Relaxed structures: Im-3m Li(110) on P6/mmm TaB2(10-11)

9 cells of Li(110) on 6 of TaB2(10-11), with [1-11] along [2-1-1-3]; the film is strained by +2.4% and −0.1% in the plane and −1.4% along its normal. The learned potential PET-MAD placed the film on the substrate, for up to three pairs of terminations. DFT then relaxed up to 6 Å on each side of the interface, with the rest of the substrate held and the rest of the film rigid, and the same atoms of each slab alone.

The interface (B72Li45Ta36), relaxed in r2SCAN+rVV10:
153
Lattice="-3.082 -8.5047 0 9.2459 0 0 0 0 35.84" pbc="T T F"
B 0.002 -6.666 6.724
B 3.084 -6.666 6.724
B 6.166 -6.666 6.724
B 1.543 -2.414 6.724
B 4.625 -2.414 6.724
B 7.707 -2.414 6.724
B -1.54 -6.013 6.999
B 1.542 -6.013 6.999
B 4.624 -6.013 6.999
B 0.001 -1.761 6.999
B 3.083 -1.761 6.999
B 6.165 -1.761 6.999
Ta -1.54 -8.447 7.13
Ta 1.542 -8.447 7.13
Ta 4.624 -8.447 7.13
Ta 0.001 -4.194 7.13
Ta 3.083 -4.194 7.13
Ta 6.165 -4.194 7.13
B -1.54 -4.918 8.765
B 1.542 -4.918 8.765
B 4.624 -4.918 8.765
B 0.001 -0.666 8.765
B 3.083 -0.666 8.765
B 6.165 -0.666 8.765
Ta 0.001 -6.734 9.121
Ta 3.083 -6.734 9.121
Ta 6.165 -6.734 9.121
Ta 1.542 -2.481 9.121
Ta 4.624 -2.481 9.121
Ta 7.706 -2.481 9.121
B 0 -4.327 9.444
B 3.082 -4.327 9.444
B 6.164 -4.327 9.444
B 1.541 -0.075 9.444
B 4.623 -0.075 9.444
B 7.705 -0.075 9.444
B -1.541 -7.432 10.835
B 1.541 -7.432 10.835
B 4.623 -7.432 10.835
B 0 -3.18 10.835
B 3.082 -3.18 10.835
B 6.164 -3.18 10.835
Ta -1.541 -5.023 11.177
Ta 1.541 -5.023 11.177
Ta 4.623 -5.023 11.177
Ta 0 -0.771 11.177
Ta 3.082 -0.771 11.177
Ta 6.164 -0.771 11.177
B 0 -6.873 11.526
B 3.082 -6.873 11.526
B 6.164 -6.873 11.526
B 1.541 -2.62 11.526
B 4.623 -2.62 11.526
B 7.705 -2.62 11.526
B 0 -5.756 12.911
B 3.082 -5.756 12.911
B 6.164 -5.756 12.911
B 1.541 -1.504 12.911
B 4.623 -1.504 12.911
B 7.705 -1.504 12.911
Ta -1.55 -7.597 13.244
Ta 1.534 -7.599 13.24
Ta 4.616 -7.597 13.24
Ta -0.006 -3.348 13.241
Ta 3.074 -3.348 13.242
Ta 6.155 -3.35 13.242
B -1.544 -5.188 13.603
B 1.543 -5.188 13.605
B 4.621 -5.188 13.606
B 0.001 -0.936 13.603
B 3.078 -0.937 13.602
B 6.164 -0.936 13.598
B -0.015 -8.307 14.998
B 3.072 -8.305 14.988
B 6.154 -8.307 14.998
B 1.531 -4.055 15.005
B 4.61 -4.056 15.009
B 7.692 -4.053 15.003
Ta -0.008 -5.906 15.313
Ta 3.071 -5.907 15.338
Ta 6.156 -5.903 15.335
Ta 1.531 -1.654 15.338
Ta 4.616 -1.652 15.313
Ta 7.697 -1.655 15.316
B -1.554 -7.728 15.674
B 1.53 -7.729 15.664
B 4.616 -7.725 15.67
B -0.008 -3.477 15.679
B 3.07 -3.479 15.684
B 6.152 -3.479 15.677
B -1.549 -6.594 17.19
B 1.531 -6.611 17.196
B 4.617 -6.603 17.201
B -0.008 -2.353 17.212
B 3.074 -2.341 17.196
B 6.157 -2.346 17.207
Ta -0.016 -8.433 17.308
Ta 3.076 -8.435 17.281
Ta 6.153 -8.436 17.303
Ta 1.53 -4.189 17.317
Ta 4.606 -4.172 17.327
Ta 7.693 -4.178 17.314
B 0 -6.017 17.727
B 7.701 -1.755 17.738
B 4.622 -1.739 17.716
B 3.067 -6.044 17.798
B 6.157 -6.013 17.793
B 1.53 -1.762 17.8
Li 1.45 -7.105 19.403
Li 4.653 -7.015 19.411
Li -1.399 -6.406 19.406
Li -0.085 -2.766 19.43
Li 3.245 -2.268 19.413
Li 6.204 -1.952 19.435
Li 2.941 -4.853 19.818
Li 6.005 -4.583 19.805
Li 1.362 -0.452 19.82
Li 0.516 -5.166 21.736
Li 8.358 -0.647 21.821
Li -0.284 -8.038 22.042
Li 4.996 -1.45 22.017
Li 3.024 -7.098 22.062
Li 6.421 -6.442 22.093
Li 4.203 -4.272 22.134
Li 7.423 -3.47 22.067
Li 1.71 -2.482 22.092
Li 1.315 -7.656 24.401
Li 4.74 -6.711 24.401
Li -1.082 -5.766 24.401
Li 2.343 -4.821 24.401
Li 5.767 -3.876 24.401
Li -0.054 -2.931 24.401
Li 3.37 -1.986 24.401
Li 6.795 -1.041 24.401
Li 0.973 -0.096 24.401
Li -0.393 -8.139 26.792
Li 3.031 -7.194 26.792
Li 6.456 -6.249 26.792
Li 0.634 -5.304 26.792
Li 4.059 -4.359 26.792
Li 7.483 -3.414 26.792
Li 1.662 -2.469 26.792
Li 5.086 -1.524 26.792
Li 8.51 -0.579 26.792
Li 1.315 -7.654 29.131
Li 4.739 -6.709 29.131
Li -1.082 -5.764 29.131
Li 2.342 -4.819 29.131
Li 5.767 -3.874 29.131
Li -0.055 -2.929 29.131
Li 3.37 -1.984 29.131
Li 6.794 -1.039 29.131
Li 0.973 -0.094 29.131

The strained slab of Im-3m Li(110) alone (Li45), relaxed in r2SCAN+rVV10:
45
Lattice="-3.082 -8.5047 0 9.2459 0 0 0 0 23.04" pbc="T T F"
Li 1.308 -7.689 6.793
Li 4.732 -6.744 6.793
Li -1.09 -5.799 6.793
Li 2.335 -4.854 6.793
Li 5.759 -3.909 6.793
Li -0.062 -2.964 6.793
Li 3.362 -2.019 6.793
Li 6.787 -1.074 6.793
Li 0.965 -0.129 6.793
Li -0.401 -8.172 9.13
Li 3.023 -7.227 9.13
Li 6.448 -6.282 9.13
Li 0.626 -5.337 9.13
Li 4.051 -4.392 9.13
Li 7.475 -3.447 9.13
Li 1.653 -2.502 9.13
Li 5.078 -1.557 9.13
Li 8.502 -0.612 9.13
Li 1.308 -7.692 11.517
Li 4.733 -6.747 11.517
Li -1.089 -5.802 11.517
Li 2.336 -4.857 11.517
Li 5.76 -3.912 11.517
Li -0.061 -2.967 11.517
Li 3.363 -2.022 11.517
Li 6.787 -1.077 11.517
Li 0.966 -0.132 11.517
Li -0.4 -8.175 13.908
Li 3.024 -7.231 13.908
Li 6.449 -6.286 13.908
Li 0.627 -5.341 13.908
Li 4.051 -4.396 13.908
Li 7.476 -3.451 13.908
Li 1.654 -2.506 13.908
Li 5.079 -1.561 13.908
Li 8.503 -0.616 13.908
Li 1.308 -7.69 16.247
Li 4.732 -6.745 16.247
Li -1.089 -5.8 16.247
Li 2.335 -4.856 16.247
Li 5.76 -3.91 16.247
Li -0.062 -2.966 16.247
Li 3.363 -2.021 16.247
Li 6.787 -1.076 16.247
Li 0.966 -0.131 16.247
